Relaxed crystal structures

Hg5Cl4 (C2/m), relaxed in r2SCAN+rVV10:
{"group": "C2/m", "cell": {"a": 11.799, "b": 4.002, "c": 10.198, "beta": 96.47}, "sites": [["Hg", "2a", 0, 0, 0], ["Hg", "4i", 0.2071, 0, 0.1226], ["Hg", "4i", 0.1019, 0, 0.5577], ["Cl", "4i", 0.4142, 0, 0.2143], ["Cl", "4i", 0.3036, 0, 0.6495]]}

Hg5Cl4 (C2/m), relaxed in r2SCAN:
{"group": "C2/m", "cell": {"a": 11.859, "b": 4.389, "c": 9.891, "beta": 95.73}, "sites": [["Hg", "2a", 0, 0, 0], ["Hg", "4i", 0.2053, 0, 0.125], ["Hg", "4i", 0.1022, 0, 0.5559], ["Cl", "4i", 0.4105, 0, 0.2144], ["Cl", "4i", 0.3018, 0, 0.648]]}

Hg3Cl2 (C2/m), relaxed in r2SCAN+rVV10:
{"group": "C2/m", "cell": {"a": 11.645, "b": 3.897, "c": 5.858, "beta": 96.85}, "sites": [["Hg", "2a", 0, 0, 0], ["Hg", "4i", 0.8175, 0, 0.2208], ["Cl", "4i", 0.6259, 0, 0.3821]]}

Hg4Cl3 (C2/m), relaxed in r2SCAN+rVV10:
{"group": "C2/m", "cell": {"a": 11.747, "b": 3.962, "c": 15.961, "beta": 91.63}, "sites": [["Hg", "4i", 0.0978, 0, 0.037], ["Hg", "4i", 0.9642, 0, 0.3194], ["Hg", "4i", 0.1612, 0, 0.4001], ["Hg", "4i", 0.7646, 0, 0.2423], ["Cl", "4i", 0.2929, 0, 0.096], ["Cl", "4i", 0.3642, 0, 0.4577], ["Cl", "4i", 0.5638, 0, 0.1832]]}

Hg3Cl2 (C2/m), relaxed in r2SCAN+rVV10:
{"group": "C2/m", "cell": {"a": 11.723, "b": 3.959, "c": 11.502, "beta": 97.71}, "sites": [["Hg", "4i", 0.9088, 0, 0.0574], ["Hg", "4i", 0.7184, 0, 0.1601], ["Hg", "4i", 0.91, 0, 0.5514], ["Cl", "4i", 0.5237, 0, 0.2417], ["Cl", "4i", 0.7276, 0, 0.6336]]}

Hg5Cl4 (C2/m), relaxed in r2SCAN+rVV10:
{"group": "C2/m", "cell": {"a": 11.801, "b": 4.006, "c": 20.377, "beta": 96.45}, "sites": [["Hg", "4i", 0.0459, 0, 0.1375], ["Hg", "4i", 0.8407, 0, 0.0823], ["Hg", "4i", 0.9438, 0, 0.3589], ["Hg", "4i", 0.1496, 0, 0.422], ["Hg", "4i", 0.7355, 0, 0.2991], ["Cl", "4i", 0.2468, 0, 0.1846], ["Cl", "4i", 0.6409, 0, 0.0351], ["Cl", "4i", 0.3587, 0, 0.4669], ["Cl", "4i", 0.5288, 0, 0.2526]]}

Hg5Cl4 (C2/m), relaxed in r2SCAN+rVV10:
{"group": "C2/m", "cell": {"a": 17.841, "b": 3.976, "c": 8.961, "beta": 130.47}, "sites": [["Hg", "2a", 0, 0, 0], ["Hg", "4i", 0.1251, 0, 0.9385], ["Hg", "4i", 0.5574, 0, 0.4602], ["Cl", "4i", 0.2089, 0, 0.7886], ["Cl", "4i", 0.6437, 0, 0.3415]]}
